Relaxed surfaces of CoNi8 (P-3m1)

Miller indices refer to the conventional cell with roughly a = 2.5 Å, c = 18.1 Å. A slab's termination, or an adsorbate's site, needn't be the most stable one. Unless it was free, the lattice is the bulk crystal's, which may come from another functional.

A (0001) slab (CoNi8, net moment 7.2 μB), relaxed in RPBE with the first 5 atoms held:
9
Lattice="2.5101 0 0 -1.2551 2.1738 0 0 0 30.4318" pbc="T T F"
Ni 1.255 0.725 5.785
Co 0 0 7.8
Ni 0 1.449 9.846
Ni 1.255 0.725 11.915
Ni 0 0 13.968
Ni 0 1.449 16.018
Ni 1.255 0.725 18.069
Ni 0 0 20.12
Ni 0 1.449 22.143

A (0001) slab with H added as an adsorbate (Co7HNi56, net moment 49.4 μB), relaxed in RPBE with the first 35 atoms held:
64
Lattice="-1.2551 6.5215 0 -6.2754 2.1738 0 0 0 30.4318" pbc="T T F"
Ni -1.255 0.725 5.785
Ni -5.02 2.898 5.785
Ni -2.51 2.898 5.785
Ni -6.275 5.072 5.785
Ni -3.765 5.072 5.785
Ni -1.255 5.072 5.785
Ni -5.02 7.246 5.785
Co 0 0 7.8
Co -3.765 2.174 7.8
Co -1.255 2.174 7.8
Co -5.02 4.348 7.8
Co -2.51 4.348 7.8
Co -6.275 6.522 7.8
Co -3.765 6.522 7.8
Ni -2.51 1.449 9.846
Ni -6.275 3.623 9.846
Ni -3.765 3.623 9.846
Ni -1.255 3.623 9.846
Ni -5.02 5.797 9.846
Ni -2.51 5.797 9.846
Ni -6.275 7.971 9.846
Ni -1.255 0.725 11.915
Ni -5.02 2.898 11.915
Ni -2.51 2.898 11.915
Ni -6.275 5.072 11.915
Ni -3.765 5.072 11.915
Ni -1.255 5.072 11.915
Ni -5.02 7.246 11.915
Ni 0 0 13.968
Ni -3.765 2.174 13.968
Ni -1.255 2.174 13.968
Ni -5.02 4.348 13.968
Ni -2.51 4.348 13.968
Ni -6.275 6.522 13.968
Ni -3.765 6.522 13.968
Ni -2.51 1.449 16.019
Ni -6.276 3.623 16.019
Ni -3.765 3.623 16.023
Ni -1.255 3.623 16.02
Ni -5.021 5.797 16.02
Ni -2.51 5.797 16.019
Ni -6.275 7.97 16.02
Ni -1.255 0.725 18.075
Ni -5.021 2.899 18.073
Ni -2.51 2.898 18.073
Ni -6.274 5.071 18.073
Ni -3.764 5.073 18.073
Ni -1.256 5.072 18.073
Ni -5.02 7.248 18.073
Ni -3.758 2.173 20.124
Ni -1.254 2.175 20.117
Ni -5.025 4.342 20.124
Ni -2.513 4.355 20.124
Ni -6.275 6.522 20.116
Ni -3.767 6.522 20.117
Ni -1.254 6.52 20.117
Ni -3.765 3.623 22.136
Ni -1.256 3.639 22.136
Ni -5.034 5.788 22.136
Ni -6.261 7.963 22.136
Ni -2.515 1.453 22.179
Ni -6.27 3.625 22.179
Ni -2.511 5.791 22.179
H -1.255 0.725 23.096

A (0001) slab with H added as an adsorbate (Co7HNi56, net moment 49.4 μB), relaxed in RPBE with the first 35 atoms held:
64
Lattice="-1.2551 6.5215 0 -6.2754 2.1738 0 0 0 30.4318" pbc="T T F"
Ni -1.255 0.725 5.785
Ni -5.02 2.898 5.785
Ni -2.51 2.898 5.785
Ni -6.275 5.072 5.785
Ni -3.765 5.072 5.785
Ni -1.255 5.072 5.785
Ni -5.02 7.246 5.785
Co 0 0 7.8
Co -3.765 2.174 7.8
Co -1.255 2.174 7.8
Co -5.02 4.348 7.8
Co -2.51 4.348 7.8
Co -6.275 6.522 7.8
Co -3.765 6.522 7.8
Ni -2.51 1.449 9.846
Ni -6.275 3.623 9.846
Ni -3.765 3.623 9.846
Ni -1.255 3.623 9.846
Ni -5.02 5.797 9.846
Ni -2.51 5.797 9.846
Ni -6.275 7.971 9.846
Ni -1.255 0.725 11.915
Ni -5.02 2.898 11.915
Ni -2.51 2.898 11.915
Ni -6.275 5.072 11.915
Ni -3.765 5.072 11.915
Ni -1.255 5.072 11.915
Ni -5.02 7.246 11.915
Ni 0 0 13.968
Ni -3.765 2.174 13.968
Ni -1.255 2.174 13.968
Ni -5.02 4.348 13.968
Ni -2.51 4.348 13.968
Ni -6.275 6.522 13.968
Ni -3.765 6.522 13.968
Ni -2.51 1.449 16.02
Ni -6.276 3.623 16.02
Ni -3.765 3.623 16.021
Ni -1.255 3.623 16.02
Ni -5.021 5.797 16.021
Ni -2.51 5.798 16.021
Ni -6.275 7.971 16.02
Ni -1.256 0.723 18.076
Ni -5.021 2.898 18.072
Ni -2.511 2.9 18.076
Ni -6.274 5.072 18.076
Ni -3.765 5.072 18.069
Ni -1.255 5.071 18.072
Ni -5.02 7.247 18.072
Ni -6.274 2.178 20.121
Ni -3.762 2.171 20.121
Ni -1.255 2.174 20.115
Ni -5.021 4.345 20.122
Ni -2.507 4.349 20.122
Ni -6.28 6.521 20.121
Ni -3.768 6.523 20.122
Ni -3.784 3.628 22.137
Ni -5.007 5.81 22.137
Ni -2.505 5.778 22.137
Ni -6.275 7.971 22.134
Ni -2.51 1.45 22.184
Ni -6.276 3.623 22.184
Ni -1.255 3.623 22.184
H -1.255 2.174 23.111

A (0001) slab with H added as an adsorbate (Co7HNi56, net moment 49.5 μB), relaxed in RPBE with the first 35 atoms held:
64
Lattice="-1.2551 6.5215 0 -6.2754 2.1738 0 0 0 30.4318" pbc="T T F"
Ni -2.51 1.449 5.789
Ni -6.275 3.623 5.789
Ni -3.765 3.623 5.789
Ni -1.255 3.623 5.789
Ni -5.02 5.797 5.789
Ni -2.51 5.797 5.789
Ni -6.275 7.971 5.789
Ni 0 0 7.812
Ni -3.765 2.174 7.812
Ni -1.255 2.174 7.812
Ni -5.02 4.348 7.812
Ni -2.51 4.348 7.812
Ni -6.275 6.522 7.812
Ni -3.765 6.522 7.812
Ni -1.255 0.725 9.863
Ni -5.02 2.898 9.863
Ni -2.51 2.898 9.863
Ni -6.275 5.072 9.863
Ni -3.765 5.072 9.863
Ni -1.255 5.072 9.863
Ni -5.02 7.246 9.863
Ni -2.51 1.449 11.914
Ni -6.275 3.623 11.914
Ni -3.765 3.623 11.914
Ni -1.255 3.623 11.914
Ni -5.02 5.797 11.914
Ni -2.51 5.797 11.914
Ni -6.275 7.971 11.914
Ni 0 0 13.964
Ni -3.765 2.174 13.964
Ni -1.255 2.174 13.964
Ni -5.02 4.348 13.964
Ni -2.51 4.348 13.964
Ni -6.275 6.522 13.964
Ni -3.765 6.522 13.964
Ni -1.255 0.725 16.015
Ni -5.02 2.898 16.015
Ni -2.51 2.899 16.015
Ni -6.275 5.073 16.015
Ni -3.765 5.072 16.015
Ni -1.255 5.072 16.015
Ni -5.02 7.246 16.016
Ni -2.51 1.45 18.085
Ni -6.275 3.623 18.085
Ni -3.766 3.623 18.084
Ni -1.255 3.622 18.084
Ni -5.02 5.797 18.085
Ni -2.51 5.798 18.084
Ni -6.276 7.97 18.085
Co -3.772 2.176 20.131
Co -1.258 2.174 20.123
Co -2.51 4.348 20.126
Co -5.018 4.35 20.123
Co -6.274 6.515 20.131
Co -3.76 6.526 20.131
Co -1.254 6.519 20.123
Ni -2.522 2.903 22.138
Ni -3.755 5.08 22.138
Ni -1.254 5.06 22.138
Ni -5.02 7.246 22.135
Ni -1.259 0.722 22.174
Ni -5.016 2.897 22.174
Ni -6.276 5.077 22.174
H -6.275 3.623 23.102

A (0001) slab with O added as an adsorbate (Co7Ni56O, net moment 49.2 μB), relaxed in RPBE with the first 35 atoms held:
64
Lattice="-1.2551 6.5215 0 -6.2754 2.1738 0 0 0 30.4318" pbc="T T F"
Ni -1.255 0.725 5.785
Ni -5.02 2.898 5.785
Ni -2.51 2.898 5.785
Ni -6.275 5.072 5.785
Ni -3.765 5.072 5.785
Ni -1.255 5.072 5.785
Ni -5.02 7.246 5.785
Co 0 0 7.8
Co -3.765 2.174 7.8
Co -1.255 2.174 7.8
Co -5.02 4.348 7.8
Co -2.51 4.348 7.8
Co -6.275 6.522 7.8
Co -3.765 6.522 7.8
Ni -2.51 1.449 9.846
Ni -6.275 3.623 9.846
Ni -3.765 3.623 9.846
Ni -1.255 3.623 9.846
Ni -5.02 5.797 9.846
Ni -2.51 5.797 9.846
Ni -6.275 7.971 9.846
Ni -1.255 0.725 11.915
Ni -5.02 2.898 11.915
Ni -2.51 2.898 11.915
Ni -6.275 5.072 11.915
Ni -3.765 5.072 11.915
Ni -1.255 5.072 11.915
Ni -5.02 7.246 11.915
Ni 0 0 13.968
Ni -3.765 2.174 13.968
Ni -1.255 2.174 13.968
Ni -5.02 4.348 13.968
Ni -2.51 4.348 13.968
Ni -6.275 6.522 13.968
Ni -3.765 6.522 13.968
Ni -2.509 1.449 16.018
Ni -6.276 3.623 16.018
Ni -3.765 3.623 16.024
Ni -1.254 3.624 16.019
Ni -5.021 5.797 16.019
Ni -2.51 5.798 16.018
Ni -6.275 7.97 16.019
Ni -1.255 0.725 18.073
Ni -5.023 2.9 18.069
Ni -2.51 2.895 18.069
Ni -6.272 5.07 18.07
Ni -3.762 5.074 18.069
Ni -1.259 5.07 18.07
Ni -5.02 7.25 18.07
Ni -3.748 2.173 20.124
Ni -1.251 2.172 20.118
Ni -5.03 4.333 20.124
Ni -2.518 4.363 20.124
Ni -6.275 6.522 20.1
Ni -3.766 6.526 20.118
Ni -1.258 6.519 20.118
Ni -3.765 3.623 22.117
Ni -1.261 3.672 22.113
Ni -5.06 5.767 22.113
Ni -6.23 7.951 22.113
Ni -2.533 1.463 22.236
Ni -6.253 3.636 22.236
Ni -2.51 5.771 22.236
O -1.255 0.725 23.346

A (0001) slab with O added as an adsorbate (Co7Ni56O, net moment 49.4 μB), relaxed in RPBE with the first 35 atoms held:
64
Lattice="-1.2551 6.5215 0 -6.2754 2.1738 0 0 0 30.4318" pbc="T T F"
Ni -1.255 0.725 5.785
Ni -5.02 2.898 5.785
Ni -2.51 2.898 5.785
Ni -6.275 5.072 5.785
Ni -3.765 5.072 5.785
Ni -1.255 5.072 5.785
Ni -5.02 7.246 5.785
Co 0 0 7.8
Co -3.765 2.174 7.8
Co -1.255 2.174 7.8
Co -5.02 4.348 7.8
Co -2.51 4.348 7.8
Co -6.275 6.522 7.8
Co -3.765 6.522 7.8
Ni -2.51 1.449 9.846
Ni -6.275 3.623 9.846
Ni -3.765 3.623 9.846
Ni -1.255 3.623 9.846
Ni -5.02 5.797 9.846
Ni -2.51 5.797 9.846
Ni -6.275 7.971 9.846
Ni -1.255 0.725 11.915
Ni -5.02 2.898 11.915
Ni -2.51 2.898 11.915
Ni -6.275 5.072 11.915
Ni -3.765 5.072 11.915
Ni -1.255 5.072 11.915
Ni -5.02 7.246 11.915
Ni 0 0 13.968
Ni -3.765 2.174 13.968
Ni -1.255 2.174 13.968
Ni -5.02 4.348 13.968
Ni -2.51 4.348 13.968
Ni -6.275 6.522 13.968
Ni -3.765 6.522 13.968
Ni -2.51 1.449 16.018
Ni -6.275 3.623 16.018
Ni -3.764 3.622 16.018
Ni -1.255 3.623 16.018
Ni -5.021 5.797 16.018
Ni -2.51 5.798 16.018
Ni -6.275 7.971 16.019
Ni -1.255 0.721 18.07
Ni -5.022 2.9 18.068
Ni -2.513 2.9 18.07
Ni -6.273 5.074 18.07
Ni -3.765 5.072 18.063
Ni -1.255 5.07 18.068
Ni -5.018 7.247 18.068
Ni -6.271 2.186 20.121
Ni -3.757 2.164 20.121
Ni -1.255 2.174 20.093
Ni -5.027 4.343 20.114
Ni -2.503 4.344 20.114
Ni -6.288 6.52 20.121
Ni -3.766 6.53 20.114
Ni -3.802 3.637 22.108
Ni -4.99 5.822 22.108
Ni -2.503 5.758 22.108
Ni -6.275 7.971 22.124
Ni -2.53 1.433 22.239
Ni -6.252 3.614 22.239
Ni -1.259 3.648 22.239
O -1.255 2.174 23.357
